Relaxed structures from a DFT study of HCN adsorbed on Si/Ti-terminated Ti5Si3(0001)

They can include metastable forms and reference structures, such as a clean host or a free molecule. Learned potentials proposed many of the starting structures, and made any amorphous part.

A slab (CHNSi36Ti54, net moment 1.5 μB), relaxed in rev-vdW-DF2 with the first 48 atoms held:
93
Lattice="12.894 0 0 -6.447 11.1665 0 0 0 22.5" pbc="T T F"
Si 6.447 0.807 6
Si 2.525 1.458 6
Si 10.369 1.458 6
Ti 0 1.858 6
Ti 4.838 2.793 6
Ti 8.056 2.793 6
Si 0 4.529 6
Si 3.922 5.18 6
Si 8.972 5.18 6
Ti 6.447 5.58 6
Ti -1.609 6.515 6
Ti 1.609 6.515 6
Si 6.447 8.251 6
Si -2.525 8.902 6
Si 2.525 8.902 6
Ti 0 9.303 6
Ti -4.838 10.237 6
Ti 4.838 10.237 6
Ti 4.298 0 7.276
Ti 8.596 0 7.276
Ti -2.149 3.722 7.276
Ti 2.149 3.722 7.276
Ti -4.298 7.444 7.276
Ti 4.298 7.444 7.276
Ti 1.609 0.929 8.552
Ti 11.285 0.929 8.552
Ti 6.447 1.864 8.552
Si 3.922 2.264 8.552
Si 8.972 2.264 8.552
Si 0 2.915 8.552
Ti 4.838 4.651 8.552
Ti 8.056 4.651 8.552
Ti 0 5.586 8.552
Si -2.525 5.987 8.552
Si 2.525 5.987 8.552
Si 6.447 6.637 8.552
Ti -1.609 8.373 8.552
Ti 1.609 8.373 8.552
Ti 6.447 9.308 8.552
Si -3.922 9.709 8.552
Si 3.922 9.709 8.552
Si 0 10.36 8.552
Ti 4.298 0 9.829
Ti 8.596 0 9.829
Ti -2.149 3.722 9.829
Ti 2.149 3.722 9.829
Ti -4.298 7.444 9.829
Ti 4.298 7.444 9.829
Ti -1.588 6.542 11.015
Ti 1.586 6.543 11.014
Si 6.447 0.787 11.088
Si 2.551 1.471 11.082
Si 10.341 1.472 11.083
Ti -0.001 1.832 11.09
Ti 4.856 2.824 11.084
Ti 8.037 2.824 11.082
Si 0 4.511 11.132
Si 3.874 5.212 11.141
Si 9.019 5.211 11.141
Ti 6.446 5.557 11.091
Si 6.447 8.241 11.054
Si -2.569 8.927 11.105
Si 2.569 8.926 11.104
Ti 0 9.265 11.11
Ti -4.872 10.266 11.071
Ti 4.871 10.267 11.071
Ti 4.302 0.017 12.531
Ti 8.592 0.015 12.531
Ti 2.129 3.656 12.543
Ti 10.765 3.658 12.543
Ti 4.38 7.485 12.534
Ti 8.514 7.484 12.534
Ti 1.63 0.949 13.471
Ti 11.265 0.949 13.471
Ti 6.447 1.871 13.452
Ti 4.881 4.625 13.481
Ti 8.013 4.624 13.481
Ti 0 5.846 13.539
Si -2.615 5.937 13.473
Si 2.616 5.937 13.471
Ti -1.601 8.329 13.491
Ti 1.602 8.33 13.492
Ti 6.448 9.313 13.452
Si 3.963 2.278 13.707
Si 8.932 2.278 13.704
Si 0 2.883 13.716
Si -3.95 9.74 13.657
Si 3.952 9.741 13.659
Si 0 10.31 13.68
Si 6.447 6.588 13.757
N 0.001 7.475 14.543
C 0 8.793 14.944
H 0 9.032 16.017

A slab (CHNSi36Ti54, net moment 1.4 μB), relaxed in rev-vdW-DF2 with the first 48 atoms held:
93
Lattice="12.894 0 0 -6.447 11.1665 0 0 0 22.5" pbc="T T F"
Si 6.447 0.807 6
Si 2.525 1.458 6
Si 10.369 1.458 6
Ti 0 1.858 6
Ti 4.838 2.793 6
Ti 8.056 2.793 6
Si 0 4.529 6
Si 3.922 5.18 6
Si 8.972 5.18 6
Ti 6.447 5.58 6
Ti -1.609 6.515 6
Ti 1.609 6.515 6
Si 6.447 8.251 6
Si -2.525 8.902 6
Si 2.525 8.902 6
Ti 0 9.303 6
Ti -4.838 10.237 6
Ti 4.838 10.237 6
Ti 4.298 0 7.276
Ti 8.596 0 7.276
Ti -2.149 3.722 7.276
Ti 2.149 3.722 7.276
Ti -4.298 7.444 7.276
Ti 4.298 7.444 7.276
Ti 1.609 0.929 8.552
Ti 11.285 0.929 8.552
Ti 6.447 1.864 8.552
Si 3.922 2.264 8.552
Si 8.972 2.264 8.552
Si 0 2.915 8.552
Ti 4.838 4.651 8.552
Ti 8.056 4.651 8.552
Ti 0 5.586 8.552
Si -2.525 5.987 8.552
Si 2.525 5.987 8.552
Si 6.447 6.637 8.552
Ti -1.609 8.373 8.552
Ti 1.609 8.373 8.552
Ti 6.447 9.308 8.552
Si -3.922 9.709 8.552
Si 3.922 9.709 8.552
Si 0 10.36 8.552
Ti 4.298 0 9.829
Ti 8.596 0 9.829
Ti -2.149 3.722 9.829
Ti 2.149 3.722 9.829
Ti -4.298 7.444 9.829
Ti 4.298 7.444 9.829
Ti 1.579 6.525 11.02
Ti -0.007 9.271 11.02
Si 6.442 0.751 11.136
Si 2.535 1.464 11.06
Si 10.339 1.477 11.09
Ti -0.009 1.821 11.076
Ti 4.859 2.805 11.09
Ti 8.017 2.798 11.078
Si 0.002 4.487 11.097
Si 3.873 5.203 11.135
Si 8.999 5.196 11.105
Ti 6.432 5.544 11.078
Ti -1.57 6.538 11.081
Si 6.449 8.216 11.09
Si -2.56 8.924 11.097
Si 2.544 8.913 11.107
Ti -4.875 10.248 11.076
Ti 4.862 10.251 11.091
Ti 4.228 0.035 12.538
Ti 8.643 0.003 12.542
Ti 2.144 3.644 12.538
Ti -2.154 3.734 12.537
Ti -4.29 7.434 12.537
Ti 4.324 7.483 12.541
Ti 1.612 0.931 13.455
Ti 11.256 0.931 13.471
Ti 6.448 1.903 13.478
Ti 4.872 4.633 13.477
Ti 8.04 4.641 13.46
Ti 0.013 5.585 13.518
Si 2.585 5.937 13.51
Ti 1.443 8.277 13.458
Ti -1.604 8.385 13.518
Ti 6.434 9.281 13.472
Si -0.014 10.437 13.509
Si 3.962 2.287 13.738
Si 8.944 2.286 13.682
Si -0.014 2.867 13.678
Si -2.499 6.002 13.683
Si 6.452 6.603 13.681
Si -3.972 9.721 13.679
Si 3.943 9.72 13.716
C -0.01 7.439 14.707
N -1.201 6.752 14.764
H 0.464 7.713 15.681
